Relaxed structures from a DFT study of these cases:
- a 2-atom Bi cluster on Si(111), with one H on each top Si atom
- a single Bi adatom on Si(111), with one H on each top Si atom
- a 3-atom Bi cluster on Si(111), with one H on each top Si atom
- a 4-atom Bi cluster on Si(111), with one H on each top Si atom
- a 5-atom Bi cluster on Si(111), with one H on each top Si atom
- a 6-atom Bi cluster on Si(111), with one H on each top Si atom

They can include metastable forms and reference structures, such as a clean host or a free molecule. Learned potentials proposed many of the starting structures, and made any amorphous part.

A slab (Bi4H18Si54), relaxed in r2SCAN+rVV10 with the first 27 atoms held:
76
Lattice="11.531 0 0 -5.7655 9.9861 0 0 0 28.5" pbc="T T F"
H 1.922 1.11 2
H 5.766 1.11 2
H 9.609 1.11 2
H 0 4.438 2
H 3.844 4.438 2
H 7.687 4.438 2
H -1.922 7.767 2
H 1.922 7.767 2
H 5.766 7.767 2
Si 1.922 1.11 3.496
Si 5.766 1.11 3.496
Si 9.609 1.11 3.496
Si 0 4.438 3.496
Si 3.844 4.438 3.496
Si 7.687 4.438 3.496
Si -1.922 7.767 3.496
Si 1.922 7.767 3.496
Si 5.766 7.767 3.496
Si 0 0 4.28
Si 3.844 0 4.28
Si 7.687 0 4.28
Si -1.922 3.329 4.28
Si 1.922 3.329 4.28
Si 5.766 3.329 4.28
Si -3.844 6.657 4.28
Si 0 6.657 4.28
Si 3.844 6.657 4.28
Si 3.843 0.001 6.631
Si 7.689 0.002 6.628
Si 11.529 0.001 6.629
Si 1.921 3.329 6.631
Si 5.765 3.329 6.632
Si 9.609 3.327 6.629
Si -3.845 6.658 6.631
Si 0 6.657 6.631
Si 3.843 6.657 6.632
Si -0.001 2.22 7.414
Si 3.843 2.22 7.415
Si 7.686 2.22 7.414
Si -1.923 5.544 7.409
Si 1.921 5.548 7.415
Si 5.765 5.548 7.415
Si -3.848 8.879 7.409
Si 0.003 8.879 7.407
Si 3.842 8.877 7.414
Si -0.002 2.22 9.769
Si 3.842 2.219 9.77
Si 7.686 2.22 9.769
Si -1.923 5.545 9.759
Si 1.92 5.549 9.77
Si 5.765 5.549 9.77
Si -3.848 8.879 9.76
Si 0.002 8.879 9.757
Si 3.841 8.877 9.768
Si 1.92 1.109 10.527
Si 5.764 1.109 10.526
Si 9.607 1.111 10.528
Si -0.003 4.44 10.526
Si 3.842 4.439 10.527
Si 7.687 4.44 10.527
Si -1.922 7.768 10.49
Si 1.918 7.769 10.527
Si 5.764 7.769 10.526
H 1.919 1.107 12.025
H 5.765 1.105 12.024
H 9.607 1.111 12.024
H -0.007 4.441 12.024
H 3.842 4.439 12.025
H 7.69 4.441 12.025
H -1.918 7.768 11.981
H 1.914 7.772 12.025
H 5.764 7.772 12.024
Bi -3.506 6.967 14.599
Bi -1.923 9.486 14.627
Bi -0.533 6.856 14.659
Bi -2.035 7.774 17.066

A slab (Bi4H18Si54), relaxed in r2SCAN+rVV10 with the first 27 atoms held:
76
Lattice="11.531 0 0 -5.7655 9.9861 0 0 0 28.5" pbc="T T F"
H 1.922 1.11 2
H 5.766 1.11 2
H 9.609 1.11 2
H 0 4.438 2
H 3.844 4.438 2
H 7.687 4.438 2
H -1.922 7.767 2
H 1.922 7.767 2
H 5.766 7.767 2
Si 1.922 1.11 3.496
Si 5.766 1.11 3.496
Si 9.609 1.11 3.496
Si 0 4.438 3.496
Si 3.844 4.438 3.496
Si 7.687 4.438 3.496
Si -1.922 7.767 3.496
Si 1.922 7.767 3.496
Si 5.766 7.767 3.496
Si 0 0 4.28
Si 3.844 0 4.28
Si 7.687 0 4.28
Si -1.922 3.329 4.28
Si 1.922 3.329 4.28
Si 5.766 3.329 4.28
Si -3.844 6.657 4.28
Si 0 6.657 4.28
Si 3.844 6.657 4.28
Si 7.688 -0.001 6.628
Si -1.921 3.328 6.629
Si 1.923 3.327 6.628
Si 5.766 3.328 6.628
Si -3.841 6.657 6.626
Si -0.002 6.658 6.624
Si 3.845 6.657 6.627
Si -5.764 9.985 6.629
Si -1.921 9.984 6.627
Si 0.002 2.218 7.413
Si 3.845 2.215 7.412
Si 7.688 2.218 7.414
Si -1.92 5.547 7.412
Si 1.919 5.549 7.402
Si 5.77 5.549 7.408
Si -3.842 8.875 7.413
Si 0.001 8.875 7.411
Si 3.845 8.875 7.413
Si 1.92 5.549 9.747
Si 0.003 2.217 9.764
Si 3.846 2.216 9.762
Si 7.689 2.217 9.765
Si -1.918 5.546 9.763
Si 5.771 5.548 9.755
Si -3.841 8.874 9.764
Si 0.003 8.872 9.761
Si 3.846 8.874 9.764
Si 1.925 1.107 10.523
Si 5.768 1.104 10.521
Si 9.612 1.107 10.524
Si 0.006 4.437 10.521
Si 3.843 4.442 10.489
Si 7.69 4.438 10.522
Si -1.919 7.764 10.524
Si 1.925 7.762 10.522
Si 5.768 7.764 10.523
H 1.923 1.104 12.021
H 5.769 1.094 12.018
H 9.613 1.107 12.02
H 0.013 4.44 12.019
H 7.692 4.442 12.019
H 3.83 4.462 11.98
H -1.917 7.765 12.019
H 1.926 7.753 12.019
H 5.768 7.76 12.021
Bi 5.504 3.362 14.473
Bi 2.534 3.354 14.631
Bi 4.026 5.928 14.772
Bi 4.149 4.01 17.052

A slab (Bi4H18Si54), relaxed in PBEsol with the first 27 atoms held:
76
Lattice="11.531 0 0 -5.7655 9.9861 0 0 0 28.5" pbc="T T F"
H 1.922 1.11 2
H 5.766 1.11 2
H 9.609 1.11 2
H 0 4.438 2
H 3.844 4.438 2
H 7.687 4.438 2
H -1.922 7.767 2
H 1.922 7.767 2
H 5.766 7.767 2
Si 1.922 1.11 3.496
Si 5.766 1.11 3.496
Si 9.609 1.11 3.496
Si 0 4.438 3.496
Si 3.844 4.438 3.496
Si 7.687 4.438 3.496
Si -1.922 7.767 3.496
Si 1.922 7.767 3.496
Si 5.766 7.767 3.496
Si 0 0 4.28
Si 3.844 0 4.28
Si 7.687 0 4.28
Si -1.922 3.329 4.28
Si 1.922 3.329 4.28
Si 5.766 3.329 4.28
Si -3.844 6.657 4.28
Si 0 6.657 4.28
Si 3.844 6.657 4.28
Si 3.845 0 6.625
Si 7.687 0.001 6.625
Si 11.529 0.001 6.621
Si 1.923 3.329 6.626
Si 5.766 3.329 6.627
Si 9.608 3.328 6.624
Si -3.844 6.657 6.625
Si 0 6.657 6.626
Si 3.844 6.656 6.626
Si 0 2.219 7.402
Si 3.845 2.219 7.409
Si 7.687 2.219 7.413
Si -1.921 5.545 7.406
Si 1.921 5.548 7.41
Si 5.766 5.548 7.41
Si -3.847 8.879 7.399
Si 0.002 8.877 7.407
Si 3.844 8.877 7.404
Si -0.001 2.216 9.749
Si -3.846 8.878 9.743
Si 3.846 2.218 9.759
Si 7.686 2.22 9.763
Si -1.923 5.544 9.753
Si 1.923 5.548 9.76
Si 5.768 5.547 9.759
Si 0.002 8.879 9.755
Si 3.846 8.878 9.751
Si 1.921 1.109 10.507
Si 5.765 1.108 10.523
Si 9.61 1.109 10.512
Si -0.001 4.434 10.509
Si 3.845 4.438 10.515
Si 7.688 4.439 10.522
Si -1.924 7.767 10.489
Si 1.925 7.769 10.511
Si 5.767 7.768 10.509
H 1.914 1.1 12.019
H 5.758 1.093 12.035
H 9.62 1.105 12.02
H -0.001 4.425 12.021
H 3.845 4.437 12.023
H 7.696 4.453 12.033
H -1.95 7.778 12.005
H 1.932 7.774 12.023
H 5.774 7.778 12.021
Bi -0.169 6.741 14.059
Bi -3.472 8.77 14.198
Bi -0.748 9.447 14.968
Bi -2.821 6.066 15.057

A slab (Bi4H18Si54), relaxed in rev-vdW-DF2 with the first 27 atoms held:
76
Lattice="11.531 0 0 -5.7655 9.9861 0 0 0 28.5" pbc="T T F"
H 1.922 1.11 2
H 5.766 1.11 2
H 9.609 1.11 2
H 0 4.438 2
H 3.844 4.438 2
H 7.687 4.438 2
H -1.922 7.767 2
H 1.922 7.767 2
H 5.766 7.767 2
Si 1.922 1.11 3.496
Si 5.766 1.11 3.496
Si 9.609 1.11 3.496
Si 0 4.438 3.496
Si 3.844 4.438 3.496
Si 7.687 4.438 3.496
Si -1.922 7.767 3.496
Si 1.922 7.767 3.496
Si 5.766 7.767 3.496
Si 0 0 4.28
Si 3.844 0 4.28
Si 7.687 0 4.28
Si -1.922 3.329 4.28
Si 1.922 3.329 4.28
Si 5.766 3.329 4.28
Si -3.844 6.657 4.28
Si 0 6.657 4.28
Si 3.844 6.657 4.28
Si -0.001 0 6.631
Si 3.844 0 6.638
Si 7.687 0.001 6.635
Si 1.923 3.329 6.637
Si 5.766 3.329 6.637
Si 9.607 3.328 6.635
Si -3.843 6.657 6.638
Si 0 6.657 6.638
Si 3.844 6.656 6.638
Si -0.001 2.218 7.422
Si 3.845 2.219 7.431
Si 7.687 2.219 7.433
Si -1.922 5.545 7.43
Si 1.922 5.548 7.435
Si 5.766 5.547 7.433
Si -3.847 8.879 7.426
Si 0.003 8.877 7.431
Si 3.844 8.877 7.423
Si -0.002 2.215 9.777
Si 3.847 2.22 9.79
Si 7.687 2.22 9.793
Si -1.923 5.543 9.788
Si 1.923 5.548 9.796
Si 5.767 5.546 9.792
Si -3.846 8.879 9.784
Si 0.004 8.879 9.789
Si 3.846 8.879 9.779
Si 1.921 1.114 10.549
Si -1.922 7.767 10.532
Si 5.766 1.11 10.564
Si 9.61 1.109 10.555
Si -0.001 4.429 10.551
Si 3.845 4.438 10.563
Si 7.688 4.438 10.565
Si 1.929 7.771 10.554
Si 5.763 7.767 10.553
H -1.936 7.773 12.037
H 1.911 1.125 12.058
H 5.763 1.107 12.073
H 9.619 1.105 12.063
H 0 4.401 12.059
H 3.846 4.436 12.07
H 7.69 4.442 12.074
H 1.951 7.783 12.062
H 5.752 7.771 12.061
Bi -0.165 6.711 14.258
Bi -3.548 8.793 14.36
Bi -2.894 6.027 15.132
Bi -0.777 9.468 15.095

A slab (Bi4H18Si54), relaxed in PBEsol with the first 27 atoms held:
76
Lattice="11.531 0 0 -5.7655 9.9861 0 0 0 28.5" pbc="T T F"
H 1.922 1.11 2
H 5.766 1.11 2
H 9.609 1.11 2
H 0 4.438 2
H 3.844 4.438 2
H 7.687 4.438 2
H -1.922 7.767 2
H 1.922 7.767 2
H 5.766 7.767 2
Si 1.922 1.11 3.496
Si 5.766 1.11 3.496
Si 9.609 1.11 3.496
Si 0 4.438 3.496
Si 3.844 4.438 3.496
Si 7.687 4.438 3.496
Si -1.922 7.767 3.496
Si 1.922 7.767 3.496
Si 5.766 7.767 3.496
Si 0 0 4.28
Si 3.844 0 4.28
Si 7.687 0 4.28
Si -1.922 3.329 4.28
Si 1.922 3.329 4.28
Si 5.766 3.329 4.28
Si -3.844 6.657 4.28
Si 0 6.657 4.28
Si 3.844 6.657 4.28
Si -0.002 0.001 6.625
Si 3.843 0 6.626
Si 7.689 0.001 6.624
Si -1.922 3.327 6.624
Si 1.922 3.329 6.627
Si 5.766 3.329 6.627
Si -3.844 6.658 6.626
Si 0 6.657 6.626
Si 3.844 6.658 6.627
Si 0 2.219 7.41
Si 3.844 2.219 7.409
Si 7.687 2.219 7.411
Si -1.922 5.544 7.405
Si 1.921 5.548 7.409
Si 5.766 5.548 7.409
Si -3.847 8.878 7.406
Si 0.003 8.879 7.404
Si 3.843 8.877 7.41
Si 0 8.877 9.749
Si 0.001 2.22 9.76
Si 3.843 2.218 9.758
Si 7.686 2.22 9.761
Si -1.922 5.548 9.75
Si 1.921 5.549 9.758
Si 5.766 5.548 9.758
Si -3.844 8.877 9.752
Si 3.843 8.876 9.76
Si 1.922 1.108 10.516
Si 5.764 1.107 10.515
Si 9.609 1.11 10.517
Si -0.002 4.44 10.515
Si 3.843 4.439 10.513
Si 7.689 4.44 10.516
Si -1.921 7.767 10.495
Si 1.919 7.768 10.516
Si 5.767 7.768 10.516
H 1.928 1.099 12.026
H 5.758 1.097 12.025
H 9.609 1.11 12.024
H 3.843 4.438 12.021
H -0.008 4.451 12.025
H 7.694 4.451 12.026
H -1.918 7.767 12.002
H 1.907 7.768 12.025
H 5.778 7.767 12.026
Bi -0.541 6.857 14.646
Bi -3.51 6.968 14.584
Bi -1.93 9.485 14.612
Bi -2.043 7.774 17.049

A slab (Bi4H18Si54), relaxed in rev-vdW-DF2 with the first 27 atoms held:
76
Lattice="11.531 0 0 -5.7655 9.9861 0 0 0 28.5" pbc="T T F"
H 1.922 1.11 2
H 5.766 1.11 2
H 9.609 1.11 2
H 0 4.438 2
H 3.844 4.438 2
H 7.687 4.438 2
H -1.922 7.767 2
H 1.922 7.767 2
H 5.766 7.767 2
Si 1.922 1.11 3.496
Si 5.766 1.11 3.496
Si 9.609 1.11 3.496
Si 0 4.438 3.496
Si 3.844 4.438 3.496
Si 7.687 4.438 3.496
Si -1.922 7.767 3.496
Si 1.922 7.767 3.496
Si 5.766 7.767 3.496
Si 0 0 4.28
Si 3.844 0 4.28
Si 7.687 0 4.28
Si -1.922 3.329 4.28
Si 1.922 3.329 4.28
Si 5.766 3.329 4.28
Si -3.844 6.657 4.28
Si 0 6.657 4.28
Si 3.844 6.657 4.28
Si 3.844 0 6.637
Si 7.689 0.001 6.634
Si 11.529 0.001 6.635
Si 1.922 3.329 6.638
Si 5.766 3.329 6.638
Si 9.609 3.326 6.635
Si -3.844 6.657 6.637
Si 0 6.657 6.637
Si 3.844 6.657 6.638
Si 0 2.219 7.431
Si 3.844 2.219 7.431
Si 7.688 2.219 7.431
Si -1.922 5.544 7.425
Si 1.922 5.548 7.432
Si 5.766 5.548 7.432
Si -3.847 8.879 7.425
Si 0.004 8.879 7.424
Si 3.844 8.877 7.431
Si 0 2.219 9.79
Si 3.844 2.219 9.791
Si 7.688 2.219 9.79
Si -1.922 5.544 9.78
Si 1.921 5.548 9.791
Si 5.766 5.548 9.791
Si -3.846 8.878 9.781
Si 0.004 8.878 9.778
Si 3.843 8.877 9.79
Si -1.921 7.767 10.521
Si 1.921 1.108 10.557
Si 5.766 1.108 10.556
Si 9.609 1.109 10.559
Si -0.001 4.438 10.557
Si 3.844 4.438 10.559
Si 7.689 4.439 10.557
Si 1.921 7.768 10.557
Si 5.766 7.768 10.556
H -1.916 7.767 12.023
H 1.922 1.105 12.065
H 5.766 1.103 12.065
H 9.61 1.109 12.066
H -0.005 4.441 12.065
H 3.844 4.438 12.066
H 7.692 4.441 12.065
H 1.916 7.77 12.065
H 5.768 7.77 12.064
Bi -3.509 6.956 14.643
Bi -0.51 6.85 14.699
Bi -1.918 9.501 14.669
Bi -2.023 7.772 17.126

A slab (Bi5H18Si54, net moment 1 μB), relaxed in r2SCAN+rVV10 with the first 27 atoms held:
77
Lattice="11.531 0 0 -5.7655 9.9861 0 0 0 28.5" pbc="T T F"
H 1.922 1.11 2
H 5.766 1.11 2
H 9.609 1.11 2
H 0 4.438 2
H 3.844 4.438 2
H 7.687 4.438 2
H -1.922 7.767 2
H 1.922 7.767 2
H 5.766 7.767 2
Si 1.922 1.11 3.496
Si 5.766 1.11 3.496
Si 9.609 1.11 3.496
Si 0 4.438 3.496
Si 3.844 4.438 3.496
Si 7.687 4.438 3.496
Si -1.922 7.767 3.496
Si 1.922 7.767 3.496
Si 5.766 7.767 3.496
Si 0 0 4.28
Si 3.844 0 4.28
Si 7.687 0 4.28
Si -1.922 3.329 4.28
Si 1.922 3.329 4.28
Si 5.766 3.329 4.28
Si -3.844 6.657 4.28
Si 0 6.657 4.28
Si 3.844 6.657 4.28
Si 3.841 -0.001 6.634
Si 7.686 0 6.638
Si 1.921 3.33 6.624
Si 5.762 3.329 6.63
Si 9.605 3.331 6.633
Si -0.004 6.66 6.634
Si 3.841 6.665 6.636
Si 7.684 6.659 6.634
Si 5.759 9.985 6.636
Si -0.001 2.224 7.412
Si 3.837 2.222 7.419
Si 7.679 2.222 7.425
Si 1.917 5.548 7.414
Si 5.759 5.549 7.42
Si -1.928 5.551 7.429
Si -3.85 8.88 7.428
Si -0.005 8.88 7.433
Si 3.836 8.882 7.452
Si 0.001 2.231 9.759
Si 3.833 2.224 9.77
Si 7.673 2.228 9.78
Si 1.913 5.543 9.762
Si 5.755 5.546 9.772
Si -1.931 5.552 9.785
Si -3.854 8.881 9.784
Si -0.01 8.88 9.791
Si 3.831 8.886 9.822
Si 1.911 1.118 10.544
Si 5.748 1.12 10.548
Si 9.608 1.145 10.535
Si -0.008 4.443 10.545
Si 3.831 4.442 10.544
Si 1.902 7.75 10.549
Si 5.759 7.76 10.547
Si 7.674 4.446 10.55
Si -1.935 7.772 10.555
H 1.906 1.131 12.041
H 5.718 1.142 12.044
H 9.649 1.241 12.029
H 0 4.434 12.041
H 3.825 4.447 12.039
H 7.666 4.443 12.047
H 1.872 7.674 12.044
H 5.78 7.719 12.044
H -1.939 7.775 12.052
Bi 2.269 9.835 14.043
Bi 5.275 9.748 14.296
Bi 9.511 1.691 15.941
Bi 1.975 7.752 16.176
Bi 4.514 9.002 17.131

A slab (Bi5H18Si54, net moment 1 μB), relaxed in r2SCAN+rVV10 with the first 27 atoms held:
77
Lattice="11.531 0 0 -5.7655 9.9861 0 0 0 28.5" pbc="T T F"
H 1.922 1.11 2
H 5.766 1.11 2
H 9.609 1.11 2
H 0 4.438 2
H 3.844 4.438 2
H 7.687 4.438 2
H -1.922 7.767 2
H 1.922 7.767 2
H 5.766 7.767 2
Si 1.922 1.11 3.496
Si 5.766 1.11 3.496
Si 9.609 1.11 3.496
Si 0 4.438 3.496
Si 3.844 4.438 3.496
Si 7.687 4.438 3.496
Si -1.922 7.767 3.496
Si 1.922 7.767 3.496
Si 5.766 7.767 3.496
Si 0 0 4.28
Si 3.844 0 4.28
Si 7.687 0 4.28
Si -1.922 3.329 4.28
Si 1.922 3.329 4.28
Si 5.766 3.329 4.28
Si -3.844 6.657 4.28
Si 0 6.657 4.28
Si 3.844 6.657 4.28
Si 0.002 0.002 6.625
Si 3.844 0.001 6.627
Si 7.688 0.001 6.626
Si -1.919 3.328 6.63
Si 1.92 3.328 6.63
Si 5.766 3.329 6.627
Si -3.841 6.655 6.626
Si 0.002 6.657 6.629
Si 3.844 6.654 6.624
Si 0.001 2.216 7.425
Si 3.845 2.22 7.412
Si 7.688 2.22 7.412
Si -1.92 5.547 7.415
Si 1.924 5.547 7.416
Si 5.767 5.548 7.409
Si -3.843 8.875 7.405
Si 0 8.878 7.41
Si 3.847 8.873 7.396
Si 3.849 8.871 9.738
Si 0 2.217 9.781
Si 3.846 2.22 9.763
Si 7.687 2.22 9.762
Si -1.914 5.546 9.766
Si 1.922 5.547 9.767
Si 5.767 5.55 9.758
Si -3.843 8.873 9.752
Si 0.003 8.88 9.76
Si 1.93 1.101 10.518
Si 5.767 1.111 10.525
Si 9.603 1.094 10.51
Si 0.004 4.438 10.534
Si 3.848 4.44 10.521
Si 7.69 4.442 10.517
Si -1.921 7.768 10.513
Si 1.929 7.772 10.506
Si 5.766 7.768 10.517
H 9.572 1.047 12.004
H 1.95 1.077 12.016
H 5.768 1.11 12.022
H 3.859 4.438 12.02
H 7.68 4.446 12.018
H 0.004 4.453 12.027
H -1.93 7.776 12.013
H 1.952 7.798 12.003
H 5.763 7.773 12.013
Bi -0.042 1.887 14.485
Bi 9.218 3.572 14.583
Bi 1.463 6.328 14.727
Bi -1.367 6.379 14.739
Bi 2.288 3.561 14.806

A slab (Bi5H18Si54, net moment 1 μB), relaxed in r2SCAN+rVV10 with the first 27 atoms held:
77
Lattice="11.531 0 0 -5.7655 9.9861 0 0 0 28.5" pbc="T T F"
H 1.922 1.11 2
H 5.766 1.11 2
H 9.609 1.11 2
H 0 4.438 2
H 3.844 4.438 2
H 7.687 4.438 2
H -1.922 7.767 2
H 1.922 7.767 2
H 5.766 7.767 2
Si 1.922 1.11 3.496
Si 5.766 1.11 3.496
Si 9.609 1.11 3.496
Si 0 4.438 3.496
Si 3.844 4.438 3.496
Si 7.687 4.438 3.496
Si -1.922 7.767 3.496
Si 1.922 7.767 3.496
Si 5.766 7.767 3.496
Si 0 0 4.28
Si 3.844 0 4.28
Si 7.687 0 4.28
Si -1.922 3.329 4.28
Si 1.922 3.329 4.28
Si 5.766 3.329 4.28
Si -3.844 6.657 4.28
Si 0 6.657 4.28
Si 3.844 6.657 4.28
Si 0 0.001 6.627
Si 3.847 0.002 6.625
Si 7.689 0 6.628
Si -1.921 3.328 6.628
Si 1.923 3.33 6.631
Si 5.765 3.328 6.63
Si 0.003 6.656 6.629
Si 3.843 6.656 6.631
Si 7.687 6.653 6.623
Si 0.001 2.219 7.416
Si 3.844 2.218 7.419
Si 7.689 2.219 7.414
Si -1.922 5.548 7.407
Si 1.922 5.548 7.425
Si 5.766 5.547 7.415
Si -3.84 8.873 7.394
Si 0.001 8.877 7.409
Si 3.845 8.876 7.414
Si -3.836 8.869 9.735
Si 0.001 2.217 9.768
Si 3.842 2.22 9.772
Si 7.691 2.219 9.765
Si -1.922 5.549 9.756
Si 1.924 5.547 9.782
Si 5.764 5.546 9.766
Si 0.002 8.877 9.759
Si 3.848 8.877 9.765
Si 1.921 1.091 10.509
Si 5.767 1.11 10.52
Si 9.611 1.109 10.53
Si -0.007 4.439 10.525
Si 3.848 4.437 10.538
Si 7.689 4.44 10.519
Si -1.92 7.768 10.516
Si 1.923 7.773 10.525
Si 5.778 7.771 10.509
H 1.907 1.039 12.003
H 5.771 1.105 12.023
H 9.614 1.107 12.026
H -0.041 4.447 12.021
H 3.867 4.436 12.03
H 7.696 4.439 12.021
H -1.927 7.777 12.012
H 1.913 7.795 12.024
H 5.803 7.796 12.006
Bi 1.786 2.976 14.454
Bi 4.464 2.089 14.649
Bi 4.554 6.778 14.614
Bi 1.815 5.859 14.66
Bi 6.208 4.487 14.752

A slab (Bi5H18Si54, net moment 1 μB), relaxed in r2SCAN+rVV10 with the first 27 atoms held:
77
Lattice="11.531 0 0 -5.7655 9.9861 0 0 0 28.5" pbc="T T F"
H 1.922 1.11 2
H 5.766 1.11 2
H 9.609 1.11 2
H 0 4.438 2
H 3.844 4.438 2
H 7.687 4.438 2
H -1.922 7.767 2
H 1.922 7.767 2
H 5.766 7.767 2
Si 1.922 1.11 3.496
Si 5.766 1.11 3.496
Si 9.609 1.11 3.496
Si 0 4.438 3.496
Si 3.844 4.438 3.496
Si 7.687 4.438 3.496
Si -1.922 7.767 3.496
Si 1.922 7.767 3.496
Si 5.766 7.767 3.496
Si 0 0 4.28
Si 3.844 0 4.28
Si 7.687 0 4.28
Si -1.922 3.329 4.28
Si 1.922 3.329 4.28
Si 5.766 3.329 4.28
Si -3.844 6.657 4.28
Si 0 6.657 4.28
Si 3.844 6.657 4.28
Si 3.844 0 6.632
Si 7.687 0 6.633
Si -1.923 3.33 6.629
Si 1.922 3.329 6.624
Si 5.765 3.329 6.632
Si -3.844 6.658 6.631
Si -0.002 6.658 6.628
Si 3.844 6.66 6.632
Si 5.763 9.984 6.632
Si 0 2.221 7.403
Si 3.84 2.222 7.411
Si 7.689 2.221 7.414
Si -1.923 5.548 7.415
Si 1.92 5.547 7.402
Si 5.765 5.549 7.415
Si -3.845 8.877 7.415
Si -0.001 8.874 7.415
Si 3.841 8.878 7.426
Si 1.919 5.545 9.75
Si 0 2.222 9.751
Si 3.84 2.221 9.764
Si 7.689 2.221 9.768
Si -1.923 5.549 9.771
Si 5.766 5.55 9.769
Si -3.846 8.875 9.77
Si -0.001 8.875 9.768
Si 3.84 8.878 9.786
Si 1.915 1.111 10.518
Si 5.763 1.111 10.505
Si 9.615 1.12 10.526
Si 0.001 4.437 10.519
Si 3.839 4.444 10.516
Si 7.685 4.438 10.529
Si -1.923 7.768 10.529
Si 1.916 7.756 10.524
Si 5.764 7.768 10.534
H 1.895 1.112 12.016
H 5.75 1.12 11.997
H 9.648 1.153 12.023
H 0.011 4.433 12.016
H 7.686 4.438 12.028
H 3.827 4.462 12.015
H 1.905 7.708 12.022
H -1.922 7.768 12.028
H 5.771 7.763 12.031
Bi 7.644 0.003 14.134
Bi 3.924 2.202 14.312
Bi 6.826 2.779 14.92
Bi -0.953 9.362 14.901
Bi 4.992 1.555 17

A slab (Bi5H18Si54, net moment 1 μB), relaxed in r2SCAN+rVV10 with the first 27 atoms held:
77
Lattice="11.531 0 0 -5.7655 9.9861 0 0 0 28.5" pbc="T T F"
H 1.922 1.11 2
H 5.766 1.11 2
H 9.609 1.11 2
H 0 4.438 2
H 3.844 4.438 2
H 7.687 4.438 2
H -1.922 7.767 2
H 1.922 7.767 2
H 5.766 7.767 2
Si 1.922 1.11 3.496
Si 5.766 1.11 3.496
Si 9.609 1.11 3.496
Si 0 4.438 3.496
Si 3.844 4.438 3.496
Si 7.687 4.438 3.496
Si -1.922 7.767 3.496
Si 1.922 7.767 3.496
Si 5.766 7.767 3.496
Si 0 0 4.28
Si 3.844 0 4.28
Si 7.687 0 4.28
Si -1.922 3.329 4.28
Si 1.922 3.329 4.28
Si 5.766 3.329 4.28
Si -3.844 6.657 4.28
Si 0 6.657 4.28
Si 3.844 6.657 4.28
Si 7.687 0 6.631
Si 11.529 0 6.634
Si -1.92 3.329 6.633
Si 1.918 3.328 6.631
Si 5.768 3.331 6.623
Si -3.844 6.658 6.631
Si -0.002 6.657 6.631
Si 3.842 6.66 6.632
Si -1.922 9.984 6.626
Si -0.002 2.217 7.427
Si 3.847 2.22 7.393
Si 7.686 2.221 7.407
Si -1.924 5.548 7.418
Si 1.919 5.548 7.412
Si 5.764 5.547 7.409
Si -3.844 8.878 7.414
Si -0.002 8.877 7.413
Si 3.841 8.879 7.424
Si 3.851 2.22 9.736
Si -0.001 2.217 9.787
Si 7.683 2.224 9.758
Si -1.925 5.548 9.774
Si 1.916 5.546 9.765
Si 5.763 5.55 9.76
Si -3.844 8.879 9.767
Si -0.005 8.877 9.766
Si 3.84 8.877 9.783
Si 1.94 1.116 10.513
Si 5.764 1.113 10.516
Si 9.596 1.114 10.532
Si -0.003 4.44 10.534
Si 3.84 4.432 10.504
Si 7.68 4.44 10.527
Si -1.927 7.769 10.53
Si 1.913 7.764 10.524
Si 5.767 7.766 10.519
H 2.005 1.14 12.009
H 5.754 1.123 12.014
H 9.55 1.133 12.031
H 0.002 4.448 12.032
H 3.832 4.4 12.003
H 7.673 4.437 12.025
H 5.785 7.737 12.012
H -1.929 7.773 12.029
H 1.894 7.757 12.023
Bi 0.105 0.158 14.116
Bi 4.788 5.977 14.477
Bi 3.363 8.627 14.716
Bi -4.367 7.682 15.237
Bi 4.79 7.383 17.087

A slab (Bi5H18Si54, net moment 1 μB), relaxed in PBEsol with the first 27 atoms held:
77
Lattice="11.531 0 0 -5.7655 9.9861 0 0 0 28.5" pbc="T T F"
H 1.922 1.11 2
H 5.766 1.11 2
H 9.609 1.11 2
H 0 4.438 2
H 3.844 4.438 2
H 7.687 4.438 2
H -1.922 7.767 2
H 1.922 7.767 2
H 5.766 7.767 2
Si 1.922 1.11 3.496
Si 5.766 1.11 3.496
Si 9.609 1.11 3.496
Si 0 4.438 3.496
Si 3.844 4.438 3.496
Si 7.687 4.438 3.496
Si -1.922 7.767 3.496
Si 1.922 7.767 3.496
Si 5.766 7.767 3.496
Si 0 0 4.28
Si 3.844 0 4.28
Si 7.687 0 4.28
Si -1.922 3.329 4.28
Si 1.922 3.329 4.28
Si 5.766 3.329 4.28
Si -3.844 6.657 4.28
Si 0 6.657 4.28
Si 3.844 6.657 4.28
Si 3.847 0.002 6.624
Si 11.529 0.001 6.626
Si -1.922 3.327 6.626
Si 1.922 3.329 6.627
Si 5.764 3.328 6.624
Si -3.841 6.654 6.62
Si 0.003 6.657 6.627
Si 3.843 6.657 6.626
Si 1.921 9.985 6.627
Si 0.001 2.22 7.411
Si 3.842 2.219 7.411
Si 7.685 2.219 7.406
Si -1.92 5.547 7.405
Si 1.923 5.546 7.414
Si 5.768 5.549 7.399
Si -3.841 8.874 7.388
Si 0.001 8.875 7.413
Si 3.841 8.876 7.411
Si 5.768 5.55 9.741
Si -3.839 8.873 9.728
Si 0 2.217 9.762
Si 3.841 2.227 9.76
Si 7.686 2.218 9.755
Si -1.915 5.546 9.754
Si 1.932 5.542 9.765
Si 0 8.873 9.766
Si 3.841 8.875 9.761
Si 1.923 1.097 10.501
Si 5.76 1.111 10.509
Si 9.606 1.11 10.515
Si 0.005 4.438 10.519
Si 3.86 4.444 10.525
Si 7.688 4.441 10.499
Si -1.928 7.765 10.508
Si 1.922 7.76 10.524
Si 5.774 7.769 10.492
H 1.915 1.064 12.012
H 5.743 1.131 12.037
H 9.6 1.119 12.023
H -0.003 4.441 12.03
H 7.679 4.439 12.027
H 3.888 4.461 12.034
H 1.923 7.74 12.039
H -1.962 7.767 12.016
H 5.795 7.775 12.011
Bi 2.199 3.103 14.221
Bi 4.833 2.104 14.497
Bi 5.163 6.768 14.512
Bi 6.669 4.379 14.56
Bi 2.41 5.938 14.671
